Relaxed surfaces of LaAs (Fm-3m)

Miller indices refer to the conventional cell with roughly a = 6.2 Å. A slab's termination, or an adsorbate's site, needn't be the most stable one. Unless it was free, the lattice is the bulk crystal's, which may come from another functional.

A (100) slab (5 As and 5 La atoms), relaxed in r2SCAN+rVV10:
10
Lattice="4.3672 0 0 0 4.3672 0 0 0 27.9923" pbc="T T F"
As 2.184 2.184 7.849
La 0 0 7.902
As 0 0 10.905
La 2.184 2.184 10.907
La 0 0 13.996
As 2.184 2.184 13.996
As 0 0 17.088
La 2.184 2.184 17.086
La 0 0 20.091
As 2.184 2.184 20.143

A (310) slab (30 As and 30 La atoms), relaxed in r2SCAN+rVV10:
60
Lattice="6.1762 0 0 0 19.5308 0 0 0 30.2881" pbc="T T F"
La 0 0.247 7.947
As 3.088 0.198 7.892
As 0 12.837 8.82
As 0 2.983 8.869
La 3.088 2.966 8.929
La 3.088 12.88 8.885
As 3.088 15.591 9.816
La 0 5.84 9.912
As 3.088 5.857 9.857
La 0 15.572 9.873
As 0 18.569 10.663
La 3.088 18.55 10.651
As 0 8.702 10.787
La 3.088 8.683 10.836
La 0 11.665 11.589
As 3.088 11.688 11.608
La 0 1.957 11.773
As 3.088 1.951 11.761
As 0 14.647 12.704
La 3.088 14.659 12.711
As 0 4.87 12.753
La 3.088 4.857 12.76
La 0 7.827 13.687
As 3.088 7.826 13.682
La 0 17.573 13.678
As 3.088 17.581 13.673
As 0 10.766 14.608
La 3.088 10.762 14.609
As 0 0.973 14.67
La 3.088 0.969 14.67
La 0 13.679 15.618
As 3.088 13.675 15.618
La 0 3.886 15.679
As 3.088 3.882 15.68
As 0 6.822 16.606
La 3.088 6.821 16.601
As 0 16.598 16.616
La 3.088 16.606 16.61
La 0 9.791 17.528
As 3.088 9.779 17.535
As 3.088 0.001 17.585
La 0 19.52 17.577
As 0 12.697 18.527
La 3.088 12.691 18.515
As 0 2.96 18.68
La 3.088 2.984 18.699
As 3.088 5.946 19.501
La 0 5.965 19.453
La 0 15.629 19.637
As 3.088 15.61 19.625
As 0 8.791 20.431
La 3.088 8.808 20.376
La 3.088 18.607 20.415
As 0 18.587 20.472
La 0 1.768 21.403
La 0 11.682 21.36
As 3.088 11.665 21.419
As 3.088 1.811 21.468
La 3.088 14.401 22.341
As 0 14.45 22.396

A (310) slab (15 As and 15 La atoms), relaxed in r2SCAN+rVV10:
30
Lattice="6.1762 0 0 0 9.7654 0 0 0 29.3115" pbc="T T F"
La 0 0.219 7.918
As 3.088 0.173 7.859
As 0 2.956 8.849
La 3.088 2.94 8.916
As 3.088 5.798 9.842
La 0 5.776 9.888
As 0 8.775 10.637
La 3.088 8.758 10.629
As 3.088 1.937 11.747
La 0 1.939 11.754
As 0 4.88 12.728
La 3.088 4.879 12.738
La 0 7.825 13.649
As 3.088 7.831 13.648
As 0 0.977 14.656
La 3.088 0.977 14.656
La 0 3.894 15.663
As 3.088 3.888 15.664
As 0 6.839 16.583
La 3.088 6.839 16.573
La 0 0.015 17.557
As 3.088 0.016 17.564
As 0 2.944 18.675
La 3.088 2.961 18.682
La 0 5.942 19.423
As 3.088 5.92 19.469
La 3.088 8.779 20.395
As 0 8.762 20.462
La 0 1.734 21.394
As 3.088 1.78 21.452

A (110) slab (14 As and 14 La atoms), relaxed in r2SCAN+rVV10:
28
Lattice="6.1762 0 0 0 8.7344 0 0 0 30.9252" pbc="T T F"
La 0 0.003 8.044
As 3.088 0.003 7.968
As 0 2.121 10.031
As 0 6.613 10.025
La 3.088 2.078 10.062
La 3.088 6.655 10.056
La 0 4.37 12.098
As 3.088 4.371 12.125
La 0 8.73 12.237
As 3.088 8.73 12.213
As 0 2.205 14.375
La 3.088 2.2 14.382
As 0 6.53 14.389
La 3.088 6.533 14.384
La 0 0.018 16.541
As 3.088 0.021 16.536
La 0 4.351 16.544
As 3.088 4.346 16.55
As 0 6.555 18.712
La 3.088 6.555 18.688
As 0 2.18 18.801
La 3.088 2.181 18.827
As 3.088 4.43 20.894
La 0 4.473 20.863
La 0 8.63 20.869
As 3.088 8.672 20.901
La 3.088 6.548 22.881
As 0 6.547 22.957

A (210) slab (11 As and 11 La atoms), relaxed in r2SCAN+rVV10:
22
Lattice="6.1762 0 0 -3.0881 6.9052 0 0 0 29.4503" pbc="T T F"
As 3.088 0.106 7.894
La 0 0.145 7.965
As 0 2.703 9.249
La 3.088 2.676 9.306
La 0 5.503 10.493
As 3.088 5.522 10.513
La 0 1.387 11.995
As 3.088 1.377 11.984
La 3.088 4.143 13.344
As 0 4.152 13.341
As 0 0 14.725
La 3.088 0 14.725
La 0 2.762 16.106
As 3.088 2.753 16.109
As 0 5.528 17.466
La 3.088 5.518 17.456
As 0 1.383 18.938
La 3.088 1.402 18.957
La 0 4.23 20.145
As 3.088 4.202 20.202
La 3.088 6.76 21.486
As 0 6.799 21.557
